Relaxed surfaces of Dy2SnSe (I41/amd)

Miller indices refer to the conventional cell with roughly a = 6.0 Å, c = 12.0 Å. A slab's termination, or an adsorbate's site, needn't be the most stable one. Unless it was free, the lattice is the bulk crystal's, which may come from another functional.

A (112) slab with Se4Sn2 beyond the crystal's formula (Dy24Se16Sn14), relaxed in r2SCAN:
54
Lattice="8.4895 0 0 0 14.6803 0 0 0 25.729" pbc="T T F"
Sn 3.185 6.257 7.002
Sn 1.7 10.654 7.003
Sn 0.937 7.922 7.281
Se 5.159 8.033 7.835
Se 7.644 11.639 7.801
Se 5.08 0.66 7.875
Se 7.536 4.29 7.874
Dy 7.175 1.974 9.309
Dy 5.429 5.596 9.282
Dy 7.402 9.2 9.26
Dy 5.526 12.924 9.258
Dy 0.997 5.51 9.447
Dy 3.119 8.949 9.507
Dy 3.26 1.636 9.649
Dy 1.127 12.49 9.598
Sn 5.262 10.44 11.006
Sn 7.556 14.125 10.995
Se 1.058 3.051 11.078
Se 3.225 13.98 11.106
Sn 5.217 3.146 11.154
Se 3.17 6.693 11.223
Sn 7.437 6.776 11.155
Se 1.047 10.302 11.243
Dy 1.088 0.615 12.824
Dy 7.418 11.636 12.827
Dy 5.41 0.58 12.863
Dy 3.079 4.33 12.866
Dy 7.401 4.295 12.905
Dy 1.071 7.954 12.902
Dy 5.279 8.008 12.869
Dy 3.21 11.582 12.86
Se 7.443 9.288 14.486
Se 5.319 12.896 14.506
Sn 3.273 1.763 14.575
Se 5.265 5.61 14.623
Sn 1.053 12.813 14.574
Se 7.432 1.859 14.651
Sn 0.934 5.464 14.734
Sn 3.228 9.15 14.723
Dy 5.23 3.273 16.08
Dy 7.362 7.1 16.131
Dy 5.37 10.64 16.222
Dy 7.492 14.08 16.282
Dy 1.315 2.935 16.42
Dy 3.06 13.993 16.447
Dy 2.964 6.665 16.471
Dy 1.087 10.39 16.469
Se 0.953 0.619 17.855
Se 3.409 4.249 17.854
Se 0.845 7.951 17.928
Se 3.331 11.557 17.893
Sn 7.552 11.668 18.448
Sn 6.789 8.936 18.726
Sn 5.304 13.333 18.727

A (112) slab with Se4 beyond the crystal's formula (Dy24Se16Sn12), relaxed in r2SCAN:
52
Lattice="7.3402 0 0 0 16.9789 0 0 0 29.192" pbc="T T F"
Se 4.147 0.85 7.94
Se 0.477 3.395 7.94
Dy 6.529 1.258 9.349
Dy 2.859 2.987 9.349
Dy 6.9 5.278 9.75
Dy 3.23 15.946 9.75
Sn 1.912 9.749 10.875
Sn 5.582 11.474 10.875
Sn 1.708 1.014 11.134
Sn 5.378 3.231 11.134
Se 1.83 5.219 11.203
Se 5.573 7.344 11.177
Se 1.903 13.88 11.177
Se 5.501 16.004 11.203
Dy 4.23 5.361 12.824
Dy 0.586 7.511 12.772
Dy 4.256 13.713 12.772
Dy 0.56 15.863 12.824
Dy 4.373 9.452 12.851
Dy 0.702 11.772 12.851
Dy 4.25 1.101 12.958
Dy 0.58 3.144 12.958
Se 6.674 1.065 14.603
Se 3.004 3.18 14.603
Sn 6.747 5.324 14.609
Sn 3 7.41 14.583
Se 6.743 9.554 14.589
Se 3.073 11.669 14.589
Sn 6.67 13.814 14.583
Sn 3.077 15.9 14.609
Dy 1.827 9.59 16.234
Dy 5.497 11.634 16.234
Dy 1.704 0.962 16.341
Dy 5.375 3.283 16.341
Dy 1.821 5.223 16.42
Dy 5.517 7.373 16.368
Dy 1.847 13.851 16.368
Dy 5.491 16.001 16.42
Se 4.174 5.391 18.015
Se 0.576 7.515 17.989
Se 4.247 13.709 17.989
Se 0.504 15.833 18.015
Sn 4.369 9.503 18.058
Sn 0.699 11.72 18.058
Sn 4.165 1.26 18.317
Sn 0.494 2.985 18.317
Dy 2.847 7.456 19.442
Dy 6.517 13.767 19.442
Dy 6.888 9.747 19.843
Dy 3.218 11.476 19.843
Se 1.93 9.339 21.252
Se 5.6 11.884 21.252

A (112) slab with Se5Sn beyond the crystal's formula (Dy22Se16Sn12), relaxed in r2SCAN:
50
Lattice="11.2227 0 0 1.6211 11.105 0 0 0 25.729" pbc="T T F"
Sn 5.5 8.885 7.137
Sn 6.825 6.295 7.302
Se 4.711 4.61 7.403
Se 7.884 2.641 7.882
Se 2.945 8.312 7.87
Se 9.849 9.374 7.916
Dy 5.388 2.497 9.206
Dy 8.959 0.613 9.37
Dy 11.719 7.872 9.354
Dy 4.367 6.411 9.452
Dy 7.701 8.801 9.544
Dy 8.547 4.689 9.576
Dy 3.883 10.271 9.675
Sn 1.867 5.658 10.915
Se 2.945 1.574 11.028
Sn 6.625 0.231 11.07
Sn 12.496 10.082 11.067
Se 9.925 2.935 11.244
Sn 6.105 4.525 11.191
Se 9.308 7.131 11.161
Se 5.271 8.556 11.33
Dy 3.607 3.891 12.736
Dy 0.459 1.263 12.774
Dy 10.823 5.255 12.824
Dy 2.726 8.017 12.787
Dy 6.907 6.801 12.942
Dy 10.033 9.564 12.905
Dy 7.552 2.451 12.955
Dy 6.025 10.928 12.993
Se 4.362 6.263 14.399
Se 9.31 0.779 14.485
Sn 3.528 10.294 14.538
Se 11.547 7.687 14.568
Se 5.067 2.14 14.701
Sn 1.387 3.483 14.659
Sn 8.359 4.737 14.661
Sn 7.765 9.161 14.814
Dy 5.75 4.548 16.054
Dy 1.932 6.018 16.185
Dy 12.309 10.129 16.153
Dy 5.265 8.407 16.277
Dy 10.276 3.101 16.359
Dy 9.136 6.946 16.375
Dy 2.623 1.216 16.523
Se 11.351 1.072 17.847
Se 11.007 5.445 17.813
Se 6.688 6.507 17.859
Se 4.922 10.208 18.326
Sn 2.808 8.524 18.427
Sn 4.132 5.933 18.592

A (112) slab with Dy4Se4 beyond the crystal's formula (Dy12Se8Sn4), relaxed in r2SCAN:
24
Lattice="7.3402 0 0 0 8.4895 0 0 0 25.729" pbc="T T F"
Se 4.229 0.859 7.867
Se 0.559 3.386 7.867
Dy 6.615 1.258 9.29
Dy 2.945 2.987 9.29
Dy 6.937 5.263 9.621
Dy 3.267 7.472 9.621
Sn 1.764 1 11.093
Sn 5.434 3.244 11.093
Se 1.893 5.295 11.151
Se 5.563 7.439 11.151
Dy 4.279 1.089 12.872
Dy 0.609 3.156 12.872
Dy 4.253 5.334 12.857
Dy 0.583 7.401 12.857
Se 6.639 1.05 14.578
Se 2.969 3.195 14.578
Sn 6.767 5.245 14.636
Sn 3.097 7.489 14.636
Dy 1.595 1.018 16.108
Dy 5.265 3.227 16.108
Dy 1.917 5.502 16.439
Dy 5.587 7.232 16.439
Se 4.302 5.103 17.862
Se 0.632 7.631 17.862

A (112) slab with Se4 beyond the crystal's formula (Dy24Se16Sn12), relaxed in r2SCAN:
52
Lattice="8.4895 0 0 0 14.6803 0 0 0 25.729" pbc="T T F"
Sn 1.622 10.458 7.037
Sn 1.031 7.797 7.507
Se 7.52 4.24 7.842
Se 5.194 7.982 7.842
Se 7.577 11.683 7.805
Se 5.04 0.646 7.886
Dy 5.517 5.644 9.247
Dy 7.322 9.221 9.177
Dy 7.158 1.944 9.31
Dy 5.498 12.936 9.304
Dy 0.929 5.47 9.461
Dy 3.191 8.95 9.488
Dy 1.094 12.486 9.564
Dy 3.23 1.58 9.687
Sn 5.268 10.455 11.05
Sn 7.558 14.116 11.023
Se 1.045 3.026 11.085
Sn 5.201 3.154 11.12
Se 3.165 6.651 11.132
Sn 7.441 6.796 11.142
Se 3.21 13.955 11.143
Se 1.067 10.334 11.259
Dy 3.076 4.32 12.846
Dy 7.424 11.621 12.845
Dy 1.086 0.62 12.855
Dy 5.414 0.589 12.883
Dy 7.403 4.289 12.874
Dy 1.065 7.968 12.884
Dy 5.29 8.003 12.867
Dy 3.199 11.586 12.862
Se 7.423 9.255 14.47
Sn 3.288 1.755 14.609
Se 7.444 1.883 14.644
Se 5.279 5.635 14.585
Sn 1.049 12.793 14.587
Se 5.324 12.938 14.597
Sn 0.931 5.473 14.706
Sn 3.221 9.135 14.679
Dy 5.259 3.329 16.042
Dy 7.396 7.104 16.165
Dy 5.298 10.64 16.241
Dy 7.56 14.12 16.268
Dy 1.332 2.966 16.419
Dy 2.991 6.653 16.425
Dy 2.973 13.946 16.482
Dy 1.167 10.369 16.552
Se 3.45 4.263 17.843
Se 0.969 0.67 17.887
Se 0.913 7.907 17.924
Se 3.296 11.608 17.887
Sn 7.459 11.792 18.222
Sn 6.867 9.132 18.691

A (112) slab with Se3Sn beyond the crystal's formula (Dy22Se14Sn12), relaxed in r2SCAN:
48
Lattice="7.3402 0 0 0 16.9789 0 0 0 25.729" pbc="T T F"
Sn 4.185 1.507 7.069
Sn 6.866 0.926 7.521
Se 3.102 15.958 7.837
Se 6.613 5.287 7.881
Se 2.985 7.669 7.91
Dy 1.668 5.521 9.269
Dy 1.925 1.109 9.392
Dy 5.685 3.181 9.447
Dy 5.317 7.217 9.4
Dy 1.938 14.048 9.536
Dy 5.325 16.153 9.506
Dy 2.075 9.45 9.758
Sn 4.446 13.675 10.95
Se 0.798 11.709 10.998
Se 0.619 3.227 11.127
Sn 4.134 5.16 11.117
Sn 0.505 7.454 11.147
Sn 0.577 16.067 11.113
Se 4.237 1.131 11.255
Se 4.314 9.423 11.266
Dy 6.745 9.682 12.771
Dy 3.138 11.714 12.786
Dy 6.834 13.841 12.793
Dy 3.125 15.838 12.817
Dy 6.646 1.141 12.912
Dy 2.937 3.138 12.936
Dy 6.633 5.265 12.943
Dy 3.026 7.297 12.958
Se 5.457 7.556 14.463
Se 5.534 15.848 14.474
Sn 1.854 0.911 14.616
Sn 1.926 9.525 14.582
Sn 5.637 11.819 14.612
Se 1.811 13.752 14.602
Se 1.633 5.27 14.731
Sn 5.325 3.304 14.779
Dy 0.355 7.529 15.971
Dy 4.446 0.826 16.222
Dy 0.493 2.931 16.193
Dy 4.454 9.762 16.329
Dy 4.086 13.798 16.282
Dy 0.506 15.87 16.337
Dy 0.763 11.458 16.46
Se 6.786 9.31 17.819
Se 3.157 11.692 17.848
Se 6.668 1.021 17.891
Sn 2.905 16.053 18.208
Sn 5.586 15.472 18.66

A (112) slab with Dy6Se8 beyond the crystal's formula (Dy30Se20Sn12), relaxed in r2SCAN:
62
Lattice="8.4895 0 0 0 14.6803 0 0 0 29.192" pbc="T T F"
Se 2.793 13.96 7.633
Se 0.779 3.162 7.864
Se 3.389 6.778 7.88
Se 0.69 10.389 7.883
Dy 2.874 11.824 9.188
Dy 1.248 0.738 9.257
Dy 2.901 4.372 9.295
Dy 1.258 8.075 9.294
Dy 7.476 4.005 9.702
Dy 5.196 7.728 9.674
Dy 7.441 11.458 9.708
Sn 3.375 1.873 10.967
Se 5.263 12.776 11.043
Se 5.281 5.428 11.122
Sn 0.962 5.601 11.115
Se 7.408 9.105 11.122
Sn 3.214 9.272 11.091
Sn 0.993 12.923 11.14
Se 7.529 1.807 11.233
Dy 3.222 14.098 12.814
Dy 7.342 14.095 12.811
Dy 1.149 3.013 12.854
Dy 5.308 3.059 12.86
Dy 3.14 6.743 12.921
Dy 7.394 6.774 12.928
Dy 1.088 10.43 12.937
Dy 5.277 10.493 12.877
Se 1.082 0.602 14.587
Sn 5.294 0.621 14.602
Se 3.196 4.301 14.602
Sn 7.492 4.271 14.587
Se 1.049 7.972 14.59
Sn 5.242 8.003 14.605
Se 3.162 11.671 14.605
Sn 7.44 11.653 14.59
Dy 3.156 1.844 16.255
Dy 7.458 1.78 16.315
Dy 1.104 5.531 16.271
Dy 5.34 5.499 16.264
Dy 7.426 9.214 16.332
Dy 3.095 9.26 16.338
Dy 1.023 12.856 16.378
Dy 5.392 12.858 16.381
Se 5.206 10.466 17.958
Sn 1.03 3.001 18.101
Se 5.326 3.169 18.07
Sn 3.283 6.673 18.077
Se 7.453 6.846 18.07
Sn 3.251 14.031 18.052
Se 7.471 14.178 18.149
Sn 0.87 10.4 18.225
Dy 5.294 0.815 19.484
Dy 7.538 4.545 19.518
Dy 5.258 8.268 19.49
Dy 2.986 4.199 19.898
Dy 1.344 7.902 19.897
Dy 2.997 11.536 19.935
Dy 1.37 0.449 20.004
Se 3.555 1.885 21.309
Se 0.855 5.495 21.312
Se 3.465 9.111 21.328
Se 1.452 12.993 21.559

A (112) slab with Se2Sn2 beyond the crystal's formula (Dy12Se8Sn8), relaxed in r2SCAN:
28
Lattice="7.3402 0 0 0 8.4895 0 0 0 25.729" pbc="T T F"
Sn 4.283 1.607 7.074
Sn 6.947 1.09 7.536
Se 3.093 7.605 7.787
Se 6.725 5.278 7.866
Dy 5.471 7.413 9.233
Dy 1.714 5.629 9.291
Dy 2.037 1.17 9.427
Dy 5.732 3.292 9.498
Se 0.692 3.325 11.135
Sn 4.23 5.366 11.063
Sn 0.575 7.661 11.095
Se 4.312 1.191 11.222
Dy 6.696 1.244 12.863
Dy 3.036 3.31 12.865
Dy 6.745 5.488 12.865
Dy 3.065 7.555 12.864
Se 1.789 5.436 14.507
Sn 5.526 3.416 14.634
Se 5.409 7.57 14.594
Sn 1.871 1.121 14.666
Dy 0.369 7.536 16.231
Dy 4.064 5.415 16.302
Dy 4.387 1.384 16.438
Dy 0.63 3.168 16.496
Se 6.716 1.033 17.863
Se 3.008 3.36 17.942
Sn 6.494 5.335 18.192
Sn 1.817 5.852 18.655

A (112) slab with Se5Sn beyond the crystal's formula (Dy22Se16Sn12), relaxed in r2SCAN:
50
Lattice="7.3402 0 0 0 16.9789 0 0 0 29.192" pbc="T T F"
Se 4.296 1.333 7.741
Se 0.533 3.416 7.897
Dy 6.49 1.226 9.235
Dy 2.92 2.988 9.277
Dy 6.972 5.217 9.685
Sn 6.766 9.951 10.442
Sn 2.05 9.413 10.933
Sn 1.725 0.982 11.083
Sn 5.435 3.243 11.147
Se 5.601 7.303 11.16
Se 5.486 16.063 11.211
Se 1.819 5.195 11.272
Se 1.845 13.704 11.32
Dy 4.181 14.077 12.743
Dy 0.545 15.773 12.69
Dy 4.204 5.317 12.85
Dy 0.554 7.392 12.836
Dy 4.487 9.468 12.793
Dy 4.252 1.07 12.867
Dy 0.585 3.091 12.94
Dy 0.91 11.658 12.903
Sn 3.055 7.504 14.526
Se 3.222 11.634 14.461
Sn 6.714 13.694 14.505
Se 2.986 3.21 14.589
Se 6.761 9.525 14.603
Se 6.525 1.1 14.731
Sn 6.692 5.23 14.666
Sn 3.033 16.02 14.686
Dy 1.497 1.077 16.289
Dy 5.543 7.418 16.342
Dy 1.822 9.643 16.252
Dy 5.495 11.665 16.325
Dy 5.26 3.266 16.399
Dy 1.853 5.342 16.356
Dy 5.566 15.636 16.449
Dy 1.862 13.94 16.502
Se 0.588 7.539 17.92
Se 0.562 16.009 17.872
Se 4.146 5.431 18.032
Sn 4.312 9.491 18.045
Se 4.261 13.65 17.981
Sn 0.682 11.752 18.109
Sn 0.357 3.321 18.259
Sn 2.981 2.783 18.75
Dy 2.775 7.517 19.507
Dy 6.827 9.746 19.914
Dy 3.257 11.508 19.956
Se 1.874 9.318 21.295
Se 5.451 11.401 21.451

A (112) slab with Dy2Se6 beyond the crystal's formula (Dy22Se16Sn10), relaxed in r2SCAN:
48
Lattice="7.3402 0 0 0 16.9789 0 0 0 25.729" pbc="T T F"
Sn 4.113 4.097 6.941
Se 3.27 6.579 7.562
Se 6.645 13.524 7.833
Se 3.01 16.134 7.815
Se 6.674 4.82 7.93
Dy 5.35 15.62 9.227
Dy 1.66 14.044 9.259
Dy 5.373 7.043 9.399
Dy 2.203 1.156 9.515
Dy 1.774 5.221 9.463
Dy 5.73 11.673 9.668
Dy 5.614 3.161 9.864
Sn 0.635 7.498 10.968
Se 4.402 9.467 11
Sn 4.13 13.681 11.037
Sn 0.513 16.127 10.956
Se 0.643 11.779 11.128
Se 4.356 0.992 11.227
Se 0.71 3.131 11.258
Sn 4.224 5.217 11.343
Dy 3.005 11.467 12.72
Dy 6.722 13.898 12.722
Dy 6.747 9.493 12.817
Dy 2.994 15.892 12.791
Dy 6.777 1.087 12.938
Dy 3.024 7.486 12.912
Dy 3.049 3.081 13.007
Dy 6.766 5.512 13.009
Sn 5.547 11.761 14.386
Se 1.721 13.848 14.471
Se 5.415 15.987 14.502
Se 1.788 5.2 14.601
Sn 5.641 3.298 14.692
Se 5.369 7.512 14.729
Sn 1.918 0.851 14.773
Sn 1.796 9.481 14.761
Dy 4.157 13.818 15.865
Dy 4.041 5.306 16.061
Dy 0.228 15.823 16.214
Dy 4.398 9.936 16.33
Dy 0.657 11.758 16.266
Dy 4.421 1.359 16.502
Dy 0.77 2.935 16.47
Se 3.097 12.159 17.799
Se 6.761 0.845 17.914
Se 3.126 3.455 17.896
Se 6.501 10.4 18.167
Sn 5.658 12.882 18.788

A (112) slab with Dy6Se6 beyond the crystal's formula (Dy30Se18Sn12), relaxed in r2SCAN:
60
Lattice="7.3402 0 0 0 16.9789 0 0 0 32.6549" pbc="T T F"
Se 0.435 3.464 8.017
Dy 6.746 1.23 9.637
Dy 2.653 3.371 9.667
Dy 6.764 5.331 9.811
Sn 1.905 0.962 11.054
Sn 5.308 3.253 11.141
Se 5.549 16.03 11.139
Se 5.56 7.554 11.185
Se 1.745 5.448 11.264
Se 1.87 13.486 11.281
Dy 4.212 13.992 12.723
Dy 0.617 15.733 12.663
Dy 4.298 1.028 12.917
Dy 4.201 5.379 12.918
Dy 0.588 3.081 12.962
Dy 0.492 7.442 12.957
Dy 4.457 9.47 13.015
Dy 0.833 11.696 13.05
Sn 6.681 13.736 14.528
Se 6.709 1.058 14.623
Se 3.023 3.194 14.609
Sn 6.706 5.281 14.591
Sn 3.016 7.508 14.585
Se 6.727 9.571 14.613
Se 3.132 11.647 14.577
Sn 3.017 15.917 14.597
Dy 1.777 1.069 16.323
Dy 5.448 3.183 16.304
Dy 1.827 5.319 16.341
Dy 5.517 7.392 16.333
Dy 1.775 9.587 16.322
Dy 5.465 11.66 16.314
Dy 5.515 15.91 16.332
Dy 1.845 13.796 16.351
Se 0.565 7.408 18.042
Se 4.269 13.785 18.046
Se 0.583 15.92 18.032
Sn 4.276 1.062 18.058
Sn 0.611 3.243 18.127
Se 4.161 5.332 18.078
Sn 4.277 9.471 18.07
Sn 0.587 11.698 18.064
Dy 6.46 5.283 19.605
Dy 2.835 7.509 19.64
Dy 6.8 9.537 19.698
Dy 3.091 11.6 19.737
Dy 6.704 13.898 19.693
Dy 2.994 15.951 19.738
Dy 3.08 2.987 19.932
Dy 6.675 1.246 19.992
Se 5.422 3.493 21.374
Se 5.547 11.531 21.391
Se 1.743 0.949 21.516
Se 1.732 9.425 21.47
Sn 1.984 13.726 21.513
Sn 5.387 16.017 21.6
Dy 0.528 11.648 22.843
Dy 4.639 13.608 22.988
Dy 0.546 15.749 23.018
Se 6.858 13.514 24.638

A (112) slab with Dy6Se6 beyond the crystal's formula (Dy30Se18Sn12), relaxed in r2SCAN:
60
Lattice="8.4895 0 0 0 14.6803 0 0 0 29.192" pbc="T T F"
Se 0.731 3.13 7.908
Se 3.364 6.778 7.894
Se 0.964 10.47 7.92
Dy 2.897 4.394 9.343
Dy 1.236 8.051 9.322
Dy 3.104 11.505 9.509
Dy 0.957 0.955 9.609
Dy 5.214 7.8 9.634
Dy 7.45 11.37 9.625
Dy 7.444 4.153 9.727
Sn 3.365 1.836 10.927
Se 5.3 12.754 11.026
Sn 1.021 12.924 11.024
Se 5.254 5.468 11.139
Sn 0.985 5.611 11.168
Se 7.437 9.105 11.151
Sn 3.19 9.15 11.228
Se 7.431 1.873 11.264
Dy 3.201 14.082 12.812
Dy 7.376 14.088 12.814
Dy 1.169 3.031 12.895
Dy 5.279 3.095 12.871
Dy 7.378 6.781 12.931
Dy 5.3 10.487 12.902
Dy 3.163 6.683 12.978
Dy 1.064 10.426 12.953
Se 1.086 0.599 14.586
Sn 5.289 0.6 14.578
Se 3.196 4.282 14.609
Sn 7.477 4.26 14.572
Se 1.048 7.992 14.583
Sn 5.258 8.014 14.619
Se 3.159 11.675 14.606
Sn 7.445 11.674 14.614
Dy 3.18 1.847 16.239
Dy 1.082 5.591 16.214
Dy 7.434 1.787 16.29
Dy 5.356 5.493 16.261
Dy 3.076 9.242 16.297
Dy 7.456 9.179 16.321
Dy 1.044 12.871 16.38
Dy 5.358 12.865 16.378
Se 5.303 10.4 17.928
Sn 1.055 3.123 17.964
Se 5.297 3.168 18.041
Sn 3.26 6.663 18.024
Se 7.481 6.805 18.053
Sn 3.224 14.03 18.168
Se 7.434 14.2 18.166
Sn 0.879 10.438 18.265
Dy 5.29 8.12 19.465
Dy 5.284 0.903 19.567
Dy 7.52 4.474 19.558
Dy 3.287 11.319 19.583
Dy 1.141 0.768 19.683
Dy 1.348 7.88 19.849
Dy 3.009 4.222 19.87
Se 3.281 1.803 21.272
Se 0.88 5.495 21.298
Se 3.514 9.143 21.284

A (112) slab with Dy2Se4 beyond the crystal's formula (Dy14Se10Sn6), relaxed in r2SCAN:
30
Lattice="7.3402 0 0 0 8.4895 0 0 0 29.192" pbc="T T F"
Se 0.675 2.843 7.75
Se 4.246 0.677 7.891
Dy 2.909 2.839 9.185
Dy 6.615 1.179 9.291
Dy 3.293 7.411 9.719
Sn 5.461 3.306 11.007
Se 1.904 5.263 11.065
Sn 1.785 0.962 11.166
Se 5.512 7.501 11.259
Dy 0.621 3.199 12.82
Dy 4.206 5.286 12.831
Dy 0.562 7.31 12.803
Dy 4.33 1.139 12.896
Se 6.742 1.057 14.585
Se 3.005 3.188 14.607
Sn 6.697 5.259 14.6
Sn 3.05 7.475 14.592
Dy 5.417 3.106 16.296
Dy 1.786 1.046 16.372
Dy 1.845 5.424 16.389
Dy 5.541 7.448 16.361
Se 4.235 5.233 17.933
Sn 0.622 3.283 18.026
Se 0.503 7.471 18.127
Sn 4.286 0.939 18.185
Dy 6.454 5.323 19.473
Dy 3.132 3.066 19.901
Dy 6.838 1.406 20.007
Se 5.501 3.568 21.301
Se 1.732 1.402 21.442

A (112) slab with Dy2Se2 beyond the crystal's formula (Dy14Se8Sn6), relaxed in r2SCAN:
28
Lattice="7.3402 0 0 0 8.4895 0 0 0 29.192" pbc="T T F"
Se 4.205 0.804 7.951
Dy 6.406 0.93 9.646
Dy 3.143 2.961 9.573
Dy 3.212 7.452 9.782
Sn 5.613 3.348 11.009
Se 1.921 5.238 11.008
Sn 1.694 0.999 11.13
Se 5.484 7.409 11.284
Dy 4.295 1.162 12.913
Dy 0.637 3.206 12.898
Dy 4.216 5.265 12.876
Dy 0.566 7.342 12.893
Se 6.719 1.064 14.577
Se 3.028 3.181 14.615
Sn 6.685 5.258 14.624
Sn 3.062 7.476 14.568
Dy 1.77 1.039 16.294
Dy 5.452 3.082 16.279
Dy 1.841 5.392 16.299
Dy 5.531 7.469 16.316
Se 4.263 5.325 17.908
Sn 0.713 3.246 18.062
Sn 4.134 0.897 18.183
Se 0.485 7.496 18.184
Dy 6.535 5.283 19.41
Dy 3.341 3.314 19.546
Dy 6.604 1.284 19.619
Se 5.542 3.441 21.241

A (112) slab with Se3Sn3 beyond the crystal's formula (Dy26Se16Sn16), relaxed in r2SCAN:
58
Lattice="8.4895 0 0 0 14.6803 0 0 0 29.1437" pbc="T T F"
Dy 1.252 12.655 8.145
Sn 5.262 12.101 8.655
Sn 5.766 5.591 8.778
Sn 7.32 14.08 8.956
Sn 5.235 2.896 9.232
Se 3.259 6.79 9.521
Se 3.109 14.052 9.466
Se 0.876 3.138 9.578
Se 1.058 10.406 9.555
Dy 3.014 4.316 10.9
Dy 5.269 0.497 11.046
Dy 0.961 0.721 11.002
Dy 1.232 8.018 11.107
Dy 7.387 4.111 11.223
Dy 5.283 7.681 11.246
Dy 3.216 11.694 11.198
Dy 7.406 11.672 11.152
Se 7.426 9.162 12.685
Sn 3.178 1.846 12.753
Sn 1.022 5.53 12.833
Sn 3.269 9.183 12.821
Sn 1.02 12.908 12.842
Se 7.376 1.781 12.858
Se 5.302 12.862 12.892
Se 5.31 5.505 12.957
Dy 5.276 3.078 14.517
Dy 1.068 3.023 14.592
Dy 3.214 6.74 14.627
Dy 7.422 6.796 14.552
Dy 1.109 10.411 14.589
Dy 5.346 10.42 14.575
Dy 3.144 14.079 14.568
Dy 7.381 14.088 14.555
Se 3.18 4.314 16.187
Sn 5.221 0.636 16.323
Sn 7.468 4.289 16.311
Se 1.113 8.038 16.286
Se 3.188 11.637 16.252
Sn 7.469 11.591 16.301
Sn 5.311 7.973 16.391
Se 1.064 0.656 16.459
Dy 3.207 2.138 17.897
Dy 1.103 5.708 17.921
Dy 5.273 12.805 17.945
Dy 7.258 1.801 18.037
Dy 1.083 12.827 17.992
Dy 7.528 9.098 18.141
Dy 3.221 9.322 18.098
Dy 5.475 5.503 18.244
Se 5.231 3.029 19.623
Se 7.614 6.68 19.565
Se 7.431 14.093 19.589
Se 5.38 10.447 19.678
Sn 3.254 6.923 19.912
Sn 1.17 10.419 20.188
Sn 2.723 4.227 20.366
Sn 3.227 12.398 20.489
Dy 7.238 11.844 20.999
